Relaxed structures from a DFT study of W(NtBu)2(NMe2)2 adsorbed on amorphous Si3N4 with 4.3 NH2 and 4.3 NH per nm²

They can include metastable forms and reference structures, such as a clean host or a free molecule. Learned potentials proposed many of the starting structures, and made any amorphous part.

A slab (C12H86N96Si62W), relaxed in r2SCAN+rVV10 with the first 78 atoms held:
257
Lattice="14.8504 0 0 -0.2059 15.6823 0 0 0 33" pbc="T T F"
H 13.02 4.703 5
H 5.492 12.544 5
H 11.577 2.737 5.169
H 2.224 5.796 5.18
H 4.048 10.578 5.169
H 9.546 13.637 5.18
H 4.895 0.087 5.398
H 6.408 2.757 5.417
H 12.217 7.928 5.398
H 13.73 10.598 5.417
H 0.223 4.558 5.589
H 7.545 12.399 5.589
H 4.157 3.87 5.727
H 11.479 11.711 5.727
H 0.017 7.137 5.786
H 7.34 14.978 5.786
Si 12.192 3.86 5.898
Si 4.664 11.701 5.898
H 9.923 7.277 6.009
H 2.395 15.118 6.009
H 13.265 0.943 6.179
H 5.737 8.784 6.179
N 12.342 7.451 6.282
N 4.814 15.292 6.282
H 1.965 1.413 6.474
N 8.97 2.868 6.483
N 0.587 4.529 6.536
Si 2.178 5.07 6.478
H 9.287 9.254 6.474
N 1.441 10.709 6.483
N 7.909 12.37 6.536
Si 9.501 12.911 6.478
N 3.631 4.099 6.553
H 8.647 6.42 6.608
H 5.314 6.986 6.606
N 10.953 11.94 6.553
H 1.118 14.262 6.608
H 12.636 14.827 6.606
Si 7.124 2.7 6.714
N 10.98 4.927 6.706
Si 14.446 10.541 6.714
N 3.452 12.768 6.706
N 5.484 6.014 6.828
N 12.807 13.855 6.828
Si 10.975 6.671 6.867
Si 13.918 7.426 6.882
Si 3.447 14.512 6.867
Si 6.389 15.267 6.882
N 8.33 5.551 7.019
N 0.802 13.392 7.019
N 13.073 3.293 7.276
N 5.545 11.134 7.276
N 2.119 1.667 7.433
Si 9.514 4.366 7.401
N 9.441 9.508 7.433
Si 1.986 12.207 7.401
N 6.909 1.189 7.522
Si 13.011 1.568 7.501
N 14.232 9.03 7.522
Si 5.483 9.409 7.501
Si 4.238 5.205 7.707
Si 11.56 13.046 7.707
Si 14.318 4.451 7.774
Si 6.811 5.541 7.783
N 2.79 6.118 7.84
Si 6.79 12.292 7.774
Si 14.133 13.382 7.783
N 10.112 13.959 7.84
Si 9.845 1.893 7.914
N 6.641 3.792 7.904
Si 2.317 9.735 7.914
N 13.963 11.633 7.904
N 11.346 1.037 7.985
N 3.818 8.878 7.985
N 14.023 6.166 8.137
N 6.495 14.007 8.137
N 10.729 7.092 8.543
N 3.201 14.934 8.543
Si 3.139 1.017 8.625
N 14.398 1.111 8.569
Si 0.95 2.167 8.619
Si 10.489 8.889 8.626
N 6.859 8.992 8.567
Si 8.279 10.015 8.619
N 9.868 3.38 8.778
Si 2.889 7.548 8.835
N 2.329 11.241 8.781
Si 10.304 15.397 8.765
N 9.071 0.678 8.946
N 1.492 8.56 8.884
N 4.628 1.669 8.991
Si 5.55 3.079 9.034
N 0.439 3.771 8.996
N 7.789 11.623 9.022
N 11.947 9.603 9.051
Si 12.876 11.049 9.139
Si 7.401 1.059 9.2
Si 14.705 9.008 9.236
N 4.68 4.516 9.339
N 6.421 6.365 9.315
N 11.835 12.428 9.299
N 13.756 14.146 9.4
N 2.138 1.829 9.811
Si 13.837 6.378 9.824
N 9.449 9.657 9.819
Si 7 7.843 9.905
Si 6.284 14.142 9.854
Si 14.411 15.632 9.941
N 6.82 2.452 10.063
Si 11.052 6.25 10.091
Si 3.471 14.058 10.128
N 6.39 0.084 10.232
N 14.123 10.427 10.161
N 11.274 15.234 10.193
N 12.554 5.351 10.288
N 13.7 7.992 10.254
N 4.999 13.128 10.303
Si 12.296 13.779 10.273
Si 10.238 3.4 10.427
N 3.524 7.343 10.444
Si 2.624 11.199 10.448
Si 5.728 5.34 10.504
Si 4.952 0.983 10.594
Si 0.733 4.348 10.605
N 0.433 5.989 10.576
N 8.429 7.227 10.62
Si 12.259 8.86 10.632
H 8.447 14.363 10.57
N 9.995 5.065 10.732
N 4.171 10.426 10.741
Si 8.01 12.101 10.698
N 0.943 15.04 10.741
N 11.787 2.676 10.763
N 2.444 12.871 10.844
N 7.671 13.741 10.77
Si 12.098 0.98 11.142
N 11.085 7.646 11.148
N 3.592 15.491 11.139
Si 2.723 2.651 11.241
N 2.34 4.319 11.208
N 13.811 0.762 11.273
N 6.167 8.538 11.273
Si 4.418 8.744 11.251
Si 9.958 10.306 11.328
Si 12.787 3.995 11.394
N 7.169 4.692 11.354
Si 8.532 5.695 11.396
N 1.579 10.303 11.442
Si 5.162 11.709 11.358
N 4.383 2.332 11.549
N 9.136 2.654 11.506
Si 7.475 3.018 11.51
Si 3.127 5.909 11.531
H 0.603 6.47 11.456
N 9.539 11.944 11.507
N 14.447 3.484 11.601
N 6.824 11.233 11.596
N 11.633 10.127 11.65
Si -0.023 10.855 11.696
Si 1.034 13.53 11.693
Si 2.209 0.095 11.888
N 4.779 5.652 11.896
Si 9.465 7.821 11.863
N 12.077 13.38 11.943
H 9.496 1.936 12.12
H 2.007 9.672 12.107
N 14.685 12.467 12.071
Si 14.78 1.9 12.238
N 1.691 1.708 12.327
N 8.898 9.36 12.349
Si 7.147 9.652 12.28
H 12.97 12.938 12.285
H 4.792 2.526 12.456
Si 10.535 12.936 12.503
H 12.088 10.241 12.55
N 11.358 0.822 12.717
H 5.109 5.174 12.721
H 8.542 14.18 12.676
N 2.151 6.473 12.819
N 9.019 6.492 12.882
N 3.844 8.772 12.898
H 14.28 8.874 12.872
H 9.841 15.207 12.857
N 6.805 2.38 12.982
N 12.303 4.51 12.963
N 14.147 9.874 12.988
N 4.594 11.97 12.983
H 3.661 12.366 13.027
N 1.644 14.537 13.011
H 6.893 1.374 13.073
H 11.374 4.888 13.077
N 9.485 14.255 13.066
H 11.485 1.686 13.234
H 2.332 7.385 13.215
H 11.81 0.104 13.277
H 3.955 9.705 13.287
H 1.722 5.812 13.446
H 4.293 8.102 13.51
H 9.616 6.081 13.585
H 5.204 12.537 13.553
H 6.057 14.368 13.621
H 12.572 3.926 13.742
N 14.1 1.811 13.828
H 7.2 2.8 13.815
H 2.2 14.218 13.788
N 6.721 9.701 13.943
H 14.52 10.13 13.894
H 10.722 10.201 14.127
H 12.817 11.649 14.119
H 14.022 0.859 14.167
H 5.798 10.037 14.177
N 10.797 12.334 14.21
H 9.152 10.978 14.332
H 6.311 0.211 14.515
H 9.661 2.13 14.503
H 14.638 2.329 14.513
H 6.956 8.881 14.486
H 12.639 13.359 14.516
C 10.206 11.034 14.606
H 4.681 14.86 14.626
C 5.772 14.856 14.556
C 12.208 12.37 14.669
H 12.112 1.974 15.284
H 6.096 12.072 15.308
W 9.544 13.966 15.321
H 8.382 1.484 15.54
C 9.348 1.992 15.54
N 7.805 13.99 15.514
H 10.307 10.924 15.685
H 12.233 12.124 15.73
N 10.274 15.528 15.695
C 6.405 14.176 15.778
H 9.232 2.975 16.003
C 5.781 12.801 16.055
H 4.691 12.864 16.059
C 10.372 1.152 16.309
C 11.74 1.835 16.299
H 6.82 0.384 16.831
H 12.468 1.229 16.842
H 11.677 2.813 16.783
H 8.335 11.766 17.01
H 6.105 12.437 17.031
N 10.031 13.009 16.989
C 6.206 15.07 17.006
H 5.141 15.168 17.228
H 11.822 14.05 17.334
C 9.166 12.051 17.65
H 8.957 0.441 17.793
C 9.908 0.971 17.761
C 11.191 13.298 17.806
H 9.714 11.137 17.922
H 6.704 14.637 17.875
H 11.798 12.398 17.98
H 9.791 1.944 18.242
H 10.643 0.393 18.323
H 8.765 12.476 18.583
H 10.884 13.672 18.795

A slab (C12H86N96Si62W), relaxed in r2SCAN+rVV10 with the first 78 atoms held:
257
Lattice="14.8504 0 0 -0.2059 15.6823 0 0 0 33" pbc="T T F"
H 13.02 4.703 5
H 5.492 12.544 5
H 11.577 2.737 5.169
H 2.224 5.796 5.18
H 4.048 10.578 5.169
H 9.546 13.637 5.18
H 4.895 0.087 5.398
H 6.408 2.757 5.417
H 12.217 7.928 5.398
H 13.73 10.598 5.417
H 0.223 4.558 5.589
H 7.545 12.399 5.589
H 4.157 3.87 5.727
H 11.479 11.711 5.727
H 0.017 7.137 5.786
H 7.34 14.978 5.786
Si 12.192 3.86 5.898
Si 4.664 11.701 5.898
H 9.923 7.277 6.009
H 2.395 15.118 6.009
H 13.265 0.943 6.179
H 5.737 8.784 6.179
N 12.342 7.451 6.282
N 4.814 15.292 6.282
H 1.965 1.413 6.474
N 8.97 2.868 6.483
N 0.587 4.529 6.536
Si 2.178 5.07 6.478
H 9.287 9.254 6.474
N 1.441 10.709 6.483
N 7.909 12.37 6.536
Si 9.501 12.911 6.478
N 3.631 4.099 6.553
H 8.647 6.42 6.608
H 5.314 6.986 6.606
N 10.953 11.94 6.553
H 1.118 14.262 6.608
H 12.636 14.827 6.606
Si 7.124 2.7 6.714
N 10.98 4.927 6.706
Si 14.446 10.541 6.714
N 3.452 12.768 6.706
N 5.484 6.014 6.828
N 12.807 13.855 6.828
Si 10.975 6.671 6.867
Si 13.918 7.426 6.882
Si 3.447 14.512 6.867
Si 6.389 15.267 6.882
N 8.33 5.551 7.019
N 0.802 13.392 7.019
N 13.073 3.293 7.276
N 5.545 11.134 7.276
N 2.119 1.667 7.433
Si 9.514 4.366 7.401
N 9.441 9.508 7.433
Si 1.986 12.207 7.401
N 6.909 1.189 7.522
Si 13.011 1.568 7.501
N 14.232 9.03 7.522
Si 5.483 9.409 7.501
Si 4.238 5.205 7.707
Si 11.56 13.046 7.707
Si 14.318 4.451 7.774
Si 6.811 5.541 7.783
N 2.79 6.118 7.84
Si 6.79 12.292 7.774
Si 14.133 13.382 7.783
N 10.112 13.959 7.84
Si 9.845 1.893 7.914
N 6.641 3.792 7.904
Si 2.317 9.735 7.914
N 13.963 11.633 7.904
N 11.346 1.037 7.985
N 3.818 8.878 7.985
N 14.023 6.166 8.137
N 6.495 14.007 8.137
N 10.729 7.092 8.543
N 3.201 14.934 8.543
Si 3.139 1.026 8.627
N 14.388 1.17 8.56
Si 0.963 2.195 8.616
Si 10.461 8.867 8.627
N 6.859 9.008 8.561
Si 8.284 10.034 8.616
N 9.862 3.391 8.788
Si 2.902 7.546 8.838
N 2.331 11.232 8.789
Si 10.225 15.386 8.838
N 9.028 0.709 8.891
N 1.5 8.552 8.893
N 4.624 1.684 8.997
Si 5.543 3.095 9.039
N 0.448 3.792 8.997
N 11.947 9.523 8.99
Si 12.863 10.937 9.038
N 7.769 11.631 8.997
Si 7.383 1.084 9.216
Si 14.703 8.928 9.218
N 4.679 4.535 9.343
N 6.423 6.384 9.316
N 11.999 12.376 9.344
N 13.741 14.229 9.315
N 2.149 1.866 9.807
Si 13.798 6.344 9.823
N 9.471 9.707 9.806
Si 6.271 14.185 9.823
Si 14.515 0.033 9.895
Si 6.984 7.872 9.898
N 6.79 2.483 10.094
Si 11.023 6.26 10.101
N 14.103 10.324 10.098
Si 3.495 14.101 10.1
N 6.358 0.112 10.253
N 12.509 5.325 10.272
N 13.679 7.953 10.254
N 4.98 13.166 10.27
Si 10.186 3.416 10.451
Si 5.727 5.365 10.509
N 3.52 7.369 10.456
Si 2.65 11.256 10.454
Si 13.043 13.212 10.51
N 10.841 15.21 10.459
Si 4.929 1.014 10.614
Si 0.706 4.343 10.619
N 0.393 5.977 10.594
N 8.425 7.308 10.619
Si 12.249 8.857 10.61
Si 8.024 12.183 10.621
N 7.716 13.817 10.592
N 0.902 15.153 10.611
N 11.713 2.661 10.833
N 9.956 5.094 10.762
N 4.177 10.504 10.836
N 2.427 12.936 10.76
N 11.075 7.674 11.139
N 3.549 15.514 11.139
N 2.312 4.33 11.233
N 9.628 12.172 11.242
N 13.693 0.746 11.266
Si 11.942 0.946 11.274
Si 2.694 2.665 11.259
N 6.158 8.588 11.266
Si 4.407 8.788 11.275
Si 10.01 10.506 11.261
Si 12.739 3.982 11.398
N 7.169 4.75 11.378
Si 8.522 5.783 11.429
Si 5.204 11.826 11.4
N 14.488 12.6 11.373
Si 0.992 13.627 11.421
N 9.087 2.65 11.516
Si 7.449 3.066 11.541
Si 3.112 5.92 11.534
H 0.528 6.466 11.472
N 1.548 10.498 11.523
Si -0.093 10.912 11.549
Si 10.425 13.764 11.543
H 7.857 14.3 11.474
N 4.342 2.337 11.582
N 14.403 3.466 11.581
N 11.651 10.17 11.582
N 6.867 11.309 11.582
Si 2.146 0.122 11.834
Si 9.465 7.961 11.837
N 4.761 5.659 11.894
N 12.077 13.501 11.9
Si 14.698 1.883 12.223
H 9.498 2.057 12.228
Si 7.16 9.725 12.221
H 1.956 9.905 12.236
N 1.623 1.705 12.315
N 8.931 9.544 12.308
H 4.8 2.598 12.449
H 12.163 10.495 12.397
H 5.091 5.183 12.721
H 12.412 13.022 12.725
N 2.162 6.466 12.838
N 9.448 14.327 12.829
N 11.345 0.917 12.911
N 9 6.644 12.882
N 3.8 8.763 12.909
N 1.471 14.489 12.874
N 6.749 2.495 13.028
N 12.31 4.569 12.959
N 14.023 10.358 13.011
N 4.774 12.418 12.959
H 11.397 4.987 13.067
H 3.859 12.834 13.065
H 6.843 1.505 13.223
H 2.173 7.417 13.171
H 14.021 9.363 13.195
H 9.523 15.264 13.193
H 11.61 0.077 13.415
H 11.746 1.697 13.422
H 1.605 5.83 13.381
H 4.049 7.922 13.419
H 4.206 9.541 13.421
H 8.986 13.669 13.435
H 9.572 6.271 13.626
H 2.032 14.114 13.625
H 12.548 3.985 13.749
N 14.055 1.819 13.833
H 7.055 3.01 13.844
N 6.514 9.664 13.83
H 5.01 11.836 13.751
H 14.289 10.83 13.873
H -0.016 7.646 14.01
H 13.916 0.872 14.166
H 6.397 8.721 14.181
H 11.279 11.524 14.151
H 1.581 11.744 14.261
H 14.469 13.208 14.308
H 11.517 8.993 14.356
H 14.66 2.287 14.498
H 14.352 6.031 14.536
H 7.087 10.171 14.495
H 9.561 11.284 14.478
H 13.216 7.368 14.682
C 14.269 7.096 14.765
H 9.833 8.789 14.855
C 10.532 11.473 14.945
C 10.843 8.995 15.216
C 1.464 11.587 15.345
C 14.376 13.021 15.387
H 2.007 7.715 15.542
H 10.509 12.437 15.457
H 1.838 10.59 15.581
N 0.072 11.718 15.742
H 13.324 13.076 15.669
H 11.151 8.204 15.904
C 10.895 10.351 15.925
H 2.095 12.328 15.858
H 0.068 13.83 15.896
H 1.639 6.047 16.01
C 1.449 7.096 16.247
C -0.049 7.413 16.166
N 12.218 10.606 16.423
N 14.622 8.808 16.462
H 8.899 10.189 16.759
W 13.926 10.392 16.814
H 14.186 5.516 17.03
C 9.921 10.356 17.108
C 14.038 6.585 17.206
H 12.97 6.804 17.15
H 1.825 7.298 17.252
H 9.958 11.314 17.63
H 10.18 9.566 17.815
H 14.387 6.826 18.212
N 14.1 10.694 18.744
H 1.026 9.585 18.904
H 12.326 11.789 18.961
C 0.34 10.15 19.534
C 13.152 11.422 19.566
H 0.904 10.951 20.029
H 13.634 12.277 20.058
H -0.044 9.482 20.317
H 12.745 10.774 20.356

A slab (H56N92Si62), relaxed in r2SCAN+rVV10 with the first 78 atoms held:
210
Lattice="14.8504 0 0 -0.2059 15.6823 0 0 0 26" pbc="T T F"
H 13.02 4.703 5
H 5.492 12.544 5
H 11.577 2.737 5.169
H 2.224 5.796 5.18
H 4.048 10.578 5.169
H 9.546 13.637 5.18
H 4.895 0.087 5.398
H 6.408 2.757 5.417
H 12.217 7.928 5.398
H 13.73 10.598 5.417
H 0.223 4.558 5.589
H 7.545 12.399 5.589
H 4.157 3.87 5.727
H 11.479 11.711 5.727
H 0.017 7.137 5.786
H 7.34 14.978 5.786
Si 12.192 3.86 5.898
Si 4.664 11.701 5.898
H 9.923 7.277 6.009
H 2.395 15.118 6.009
H 13.265 0.943 6.179
H 5.737 8.784 6.179
N 12.342 7.451 6.282
N 4.814 15.292 6.282
H 1.965 1.413 6.474
N 8.97 2.868 6.483
N 0.587 4.529 6.536
Si 2.178 5.07 6.478
H 9.287 9.254 6.474
N 1.441 10.709 6.483
N 7.909 12.37 6.536
Si 9.501 12.911 6.478
N 3.631 4.099 6.553
H 8.647 6.42 6.608
H 5.314 6.986 6.606
N 10.953 11.94 6.553
H 1.118 14.262 6.608
H 12.636 14.827 6.606
Si 7.124 2.7 6.714
N 10.98 4.927 6.706
Si 14.446 10.541 6.714
N 3.452 12.768 6.706
N 5.484 6.014 6.828
N 12.807 13.855 6.828
Si 10.975 6.671 6.867
Si 13.918 7.426 6.882
Si 3.447 14.512 6.867
Si 6.389 15.267 6.882
N 8.33 5.551 7.019
N 0.802 13.392 7.019
N 13.073 3.293 7.276
N 5.545 11.134 7.276
N 2.119 1.667 7.433
Si 9.514 4.366 7.401
N 9.441 9.508 7.433
Si 1.986 12.207 7.401
N 6.909 1.189 7.522
Si 13.011 1.568 7.501
N 14.232 9.03 7.522
Si 5.483 9.409 7.501
Si 4.238 5.205 7.707
Si 11.56 13.046 7.707
Si 14.318 4.451 7.774
Si 6.811 5.541 7.783
N 2.79 6.118 7.84
Si 6.79 12.292 7.774
Si 14.133 13.382 7.783
N 10.112 13.959 7.84
Si 9.845 1.893 7.914
N 6.641 3.792 7.904
Si 2.317 9.735 7.914
N 13.963 11.633 7.904
N 11.346 1.037 7.985
N 3.818 8.878 7.985
N 14.023 6.166 8.137
N 6.495 14.007 8.137
N 10.729 7.092 8.543
N 3.201 14.934 8.543
Si 3.141 1.019 8.627
N 14.399 1.108 8.574
Si 0.947 2.162 8.623
Si 10.457 8.861 8.635
N 6.838 8.971 8.565
Si 8.244 9.998 8.596
N 9.886 3.379 8.776
Si 2.89 7.548 8.835
N 2.326 11.24 8.785
Si 10.302 15.386 8.788
N 9.076 0.687 8.941
N 1.486 8.562 8.883
N 4.634 1.665 8.987
Si 5.55 3.078 9.03
N 0.44 3.772 8.995
N 7.782 11.609 9.012
N 11.879 9.653 9.11
Si 12.856 11.069 9.107
Si 7.415 1.052 9.207
Si 14.697 8.994 9.227
N 4.681 4.516 9.338
N 6.435 6.356 9.324
N 11.839 12.432 9.277
N 13.8 14.114 9.404
N 2.14 1.829 9.815
Si 13.832 6.38 9.826
N 9.346 9.521 9.81
Si 6.341 14.146 9.848
Si 7.007 7.833 9.928
Si 14.397 15.625 9.948
N 6.794 2.436 10.077
Si 11.05 6.281 10.118
Si 3.521 14.076 10.12
N 13.679 7.999 10.239
N 14.04 10.406 10.202
N 11.335 15.23 10.16
N 6.413 0.075 10.259
N 12.551 5.383 10.337
N 5.033 13.139 10.289
Si 12.318 13.758 10.293
Si 10.24 3.401 10.436
N 3.518 7.358 10.446
Si 2.663 11.208 10.441
Si 5.735 5.327 10.509
Si 4.981 1.004 10.594
Si 0.725 4.355 10.602
N 0.435 6.001 10.568
N 7.794 13.75 10.633
N 9.983 5.078 10.683
N 8.403 7.198 10.701
Si 12.289 8.948 10.66
Si 8.079 12.113 10.671
N 11.783 2.672 10.829
N 4.196 10.454 10.774
N 2.489 12.877 10.843
N 0.947 15.053 10.762
N 3.607 15.508 11.132
Si 12.069 0.94 11.173
Si 2.718 2.666 11.243
N 2.336 4.333 11.201
N 11.088 7.716 11.192
N 13.804 0.761 11.281
N 6.159 8.54 11.285
Si 4.42 8.753 11.258
Si 9.791 10.161 11.302
Si 12.766 3.995 11.419
N 7.157 4.666 11.371
Si 8.538 5.646 11.414
N 1.595 10.291 11.411
Si 5.223 11.738 11.362
N 9.594 11.827 11.386
H 8.068 14.344 11.401
N 9.13 2.654 11.5
Si 7.473 2.992 11.526
Si 3.127 5.916 11.525
H 0.615 6.473 11.452
N 4.375 2.341 11.552
N 14.443 3.5 11.6
N 6.879 11.227 11.585
Si 0 10.782 11.695
Si 1.143 13.575 11.686
N 11.514 10.204 11.796
Si 2.227 0.136 11.886
N 4.776 5.66 11.892
N 12.237 13.235 11.876
Si 9.448 7.745 11.951
H 9.53 1.943 12.109
H 2.04 9.701 12.106
N -0.02 12.428 12.107
Si 14.754 1.909 12.24
Si 11.089 12.137 12.228
H 13.871 12.819 12.249
N 1.677 1.73 12.334
Si 7.113 9.653 12.316
N 8.854 9.283 12.435
H 4.795 2.546 12.452
N 11.19 0.651 12.633
H 5.105 5.188 12.722
H 11.663 9.832 12.735
N 2.139 6.486 12.81
N 9.1 6.371 12.922
N 3.823 8.786 12.898
H 11.003 15.353 12.897
N 6.799 2.358 12.999
N 12.143 4.51 12.953
H 14.441 8.867 13.002
N 14.158 9.839 12.976
N 4.711 12.068 12.999
N 1.704 14.558 13.014
H 6.908 1.36 13.139
H 3.809 12.526 13.067
H 12.363 5.469 13.19
H 2.347 7.39 13.212
H 3.982 9.707 13.297
H 11.48 1.219 13.421
H 9.822 5.875 13.431
H 1.781 5.811 13.468
H 4.265 8.105 13.505
H 5.384 12.608 13.531
H 12.405 3.906 13.723
N 14.012 1.822 13.8
H 7.15 2.826 13.825
H 2.28 14.262 13.785
N 6.636 9.745 13.949
H 14.235 10.236 13.902
N 10.766 12.02 13.889
H 13.871 0.871 14.119
H 5.807 10.263 14.196
H 9.97 11.536 14.27
H 14.496 2.332 14.529
H 6.812 8.967 14.565
H 11.38 12.411 14.583

The free adsorbate (C12H30N4W), relaxed in r2SCAN+rVV10:
47
C12H30N4W
W 0.448 -0.627 0.074
C -2.79 0.288 -1.789
C -2.665 -0.455 -0.455
C -3.47 -1.76 -0.509
C -3.18 0.426 0.688
N -1.286 -0.78 -0.221
H -2.403 -0.33 -2.602
H -2.214 1.213 -1.759
H -3.834 0.53 -2
H -3.376 -2.301 0.434
H -4.527 -1.553 -0.687
H -3.1 -2.4 -1.311
H -2.604 1.351 0.737
H -3.072 -0.094 1.642
H -4.233 0.675 0.542
C 1.122 2.929 1.612
C 1.222 2.442 0.162
C 0.105 3.068 -0.677
C 2.588 2.82 -0.424
N 1.103 1.011 0.149
H 0.158 2.645 2.037
H 1.909 2.479 2.219
H 1.222 4.016 1.662
H 0.154 2.7 -1.703
H -0.869 2.801 -0.263
H 0.193 4.157 -0.69
H 3.389 2.364 0.16
H 2.724 3.904 -0.415
H 2.667 2.467 -1.453
C 1.922 -1.116 2.667
N 0.799 -1.463 1.817
C -0.027 -2.494 2.417
H 2.579 -1.982 2.827
H 2.51 -0.318 2.218
H 1.574 -0.779 3.653
H 0.542 -3.422 2.564
H -0.885 -2.712 1.784
H -0.393 -2.173 3.403
C 0.806 -2.648 -2.148
N 1.372 -1.543 -1.398
C 2.696 -1.193 -1.876
H -0.201 -2.87 -1.8
H 1.418 -3.554 -2.04
H 0.76 -2.408 -3.219
H 3.394 -2.033 -1.759
H 3.089 -0.34 -1.326
H 2.668 -0.935 -2.944
